Relaxed structures: Fm-3m Li2S(111) on Fm-3m Mg2Sn(111)

4 cells of Li2S(111) on 3 of Mg2Sn(111), with [1-10] along [1-21]; the film is strained by +3.1% and +3.1% in the plane and −1.1% along its normal. The learned potential PET-MAD placed the film on the substrate, for up to three pairs of terminations. DFT then relaxed up to 6 Å on each side of the interface, with the rest of the substrate held and the rest of the film rigid, and the same atoms of each slab alone.

The interface (48 Li, 36 Mg, 24 S and 18 Sn atoms), relaxed in r2SCAN+rVV10:
126
Lattice="0 8.2516 0 -7.1461 -4.1258 0 0 0 53.76" pbc="T T F"
Mg -4.762 -0.001 6.593
Mg -7.144 4.125 6.593
Mg -2.38 4.125 6.593
Sn -2.382 1.374 7.243
Sn -4.764 5.499 7.243
Sn 0 5.499 7.243
Mg -7.143 -1.377 8.332
Mg -4.761 2.749 8.332
Mg -2.379 6.875 8.332
Mg -7.143 1.374 10.216
Mg -2.379 1.374 10.216
Mg -4.761 5.5 10.216
Sn -2.382 -1.375 11.222
Sn -4.764 2.75 11.222
Sn 0 2.751 11.222
Mg -4.764 0 12.194
Mg 0 0 12.194
Mg -2.382 4.126 12.194
Mg -2.382 -1.375 14.139
Mg -4.764 2.75 14.139
Mg 0 2.751 14.139
Sn -4.764 0 15.111
Sn 0 0 15.111
Sn -2.382 4.126 15.111
Mg -4.764 -2.751 16.084
Mg -2.382 1.375 16.084
Mg 0 5.501 16.084
Mg -4.764 0 18.029
Mg 0 0 18.029
Mg -2.382 4.126 18.029
Sn -4.764 -2.751 19.001
Sn -2.382 1.375 19.001
Sn 0 5.501 19.001
Mg -2.382 -1.375 19.974
Mg -4.764 2.75 19.974
Mg 0 2.751 19.974
Mg -4.764 -2.751 21.919
Mg -2.382 1.375 21.919
Mg 0 5.501 21.919
Sn -2.382 -1.375 22.891
Sn -4.764 2.75 22.891
Sn 0 2.75 22.891
Mg -4.769 0.018 23.883
Mg -7.122 4.121 23.882
Mg -2.393 4.107 23.882
Mg -2.388 -1.371 25.796
Mg -4.764 2.751 25.762
Mg -0.004 2.753 25.814
Sn -4.794 0.102 26.831
Sn -7.042 4.095 26.824
Sn -2.456 4.055 26.826
Mg -4.69 -2.571 27.687
Mg -2.255 1.22 27.69
Mg -0.191 5.471 27.689
Li -5.501 0.561 29.625
Li -2.503 3.213 29.62
Li -6.296 4.486 29.622
Li -2.388 -1.375 29.669
S -4.784 -1.642 30.336
S -1.417 0.836 30.334
S -0.956 4.937 30.336
S -4.767 2.753 30.557
Li -0.004 2.754 31.082
Li -3.537 0.851 31.322
Li -7.032 2.644 31.319
Li -3.729 4.77 31.321
Li -4.782 -1.399 32.828
Li -1.211 0.717 32.829
Li -1.164 4.819 32.829
Li -4.768 2.755 32.948
S -0.004 2.755 33.635
S -3.587 0.67 33.7
S -3.552 4.819 33.7
S -0.016 6.902 33.699
Li -5.958 -3.433 34.475
Li -2.385 -1.37 34.475
Li -5.958 0.693 34.475
Li -2.385 2.755 34.475
Li -3.575 0.693 36.118
Li -0.002 2.756 36.118
Li -3.575 4.819 36.118
Li -0.002 6.882 36.118
S -5.957 -3.433 36.913
S -2.384 -1.37 36.913
S -5.957 0.693 36.913
S -2.384 2.756 36.913
Li -4.767 -1.37 37.706
Li -1.194 0.692 37.706
Li -4.767 2.755 37.706
Li -1.194 4.818 37.706
Li -5.957 -3.433 39.349
Li -2.384 -1.37 39.349
Li -5.957 0.693 39.349
Li -2.384 2.756 39.349
S -4.766 -1.37 40.144
S -1.192 0.693 40.144
S -4.766 2.756 40.144
S -1.192 4.819 40.144
Li -3.576 0.693 40.937
Li -0.003 2.755 40.937
Li -3.576 4.818 40.937
Li -0.003 6.881 40.937
Li -4.766 -1.37 42.58
Li -1.193 0.693 42.58
Li -4.766 2.756 42.58
Li -1.193 4.819 42.58
S -3.574 0.692 43.359
S -0.001 2.755 43.359
S -3.574 4.818 43.359
S -0.001 6.881 43.359
Li -5.958 -3.436 44.165
Li -2.385 -1.373 44.165
Li -5.958 0.69 44.165
Li -2.385 2.753 44.165
Li -7.145 -1.37 45.784
Li -3.572 0.693 45.784
Li -7.145 2.755 45.784
Li -3.572 4.818 45.784
S -5.955 -3.436 46.606
S -2.382 -1.373 46.606
S -5.955 0.69 46.606
S -2.382 2.753 46.606
Li -4.764 -1.373 47.21
Li -1.191 0.69 47.21
Li -4.764 2.753 47.21
Li -1.191 4.816 47.21

The strained slab of Fm-3m Li2S(111) alone (48 Li and 24 S atoms), relaxed in r2SCAN+rVV10:
72
Lattice="0 8.2516 0 -7.1461 -4.1258 0 0 0 30.72" pbc="T T F"
Li -5.968 -3.425 6.677
Li -2.395 -1.363 6.677
Li -5.968 0.7 6.677
Li -2.395 2.763 6.677
S -4.775 -1.364 7.282
S -1.202 0.699 7.282
S -4.775 2.762 7.282
S -1.202 4.825 7.282
Li -3.585 0.698 8.103
Li -0.012 2.761 8.103
Li -3.585 4.824 8.103
Li -0.012 6.886 8.103
Li -4.777 -1.365 9.722
Li -1.204 0.698 9.722
Li -4.777 2.761 9.722
Li -1.204 4.824 9.722
S -3.584 0.696 10.53
S -0.011 2.759 10.53
S -3.584 4.822 10.53
S -0.011 6.885 10.53
Li -5.968 -3.43 11.308
Li -2.395 -1.368 11.308
Li -5.968 0.695 11.308
Li -2.395 2.758 11.308
Li -3.585 0.696 12.951
Li -0.011 2.759 12.951
Li -3.585 4.822 12.951
Li -0.011 6.885 12.951
S -5.966 -3.43 13.746
S -2.393 -1.367 13.746
S -5.966 0.696 13.746
S -2.393 2.759 13.746
Li -4.777 -1.368 14.539
Li -1.204 0.695 14.539
Li -4.777 2.758 14.539
Li -1.204 4.821 14.539
Li -5.967 -3.43 16.182
Li -2.394 -1.367 16.182
Li -5.967 0.696 16.182
Li -2.394 2.759 16.182
S -4.775 -1.367 16.977
S -1.202 0.696 16.977
S -4.775 2.759 16.977
S -1.202 4.822 16.977
Li -3.586 0.695 17.77
Li -0.013 2.758 17.77
Li -3.586 4.821 17.77
Li -0.013 6.884 17.77
Li -4.776 -1.367 19.413
Li -1.202 0.696 19.413
Li -4.776 2.759 19.413
Li -1.202 4.822 19.413
S -3.584 0.695 20.192
S -0.011 2.758 20.192
S -3.584 4.821 20.192
S -0.011 6.884 20.192
Li -5.967 -3.433 20.998
Li -2.394 -1.37 20.998
Li -5.967 0.693 20.998
Li -2.394 2.756 20.998
Li -3.581 0.695 22.617
Li -0.008 2.758 22.617
Li -3.581 4.821 22.617
Li -0.008 6.884 22.617
S -5.964 -3.433 23.439
S -2.391 -1.37 23.439
S -5.964 0.692 23.439
S -2.391 2.755 23.439
Li -4.774 -1.37 24.043
Li -1.201 0.693 24.043
Li -4.774 2.756 24.043
Li -1.201 4.819 24.043
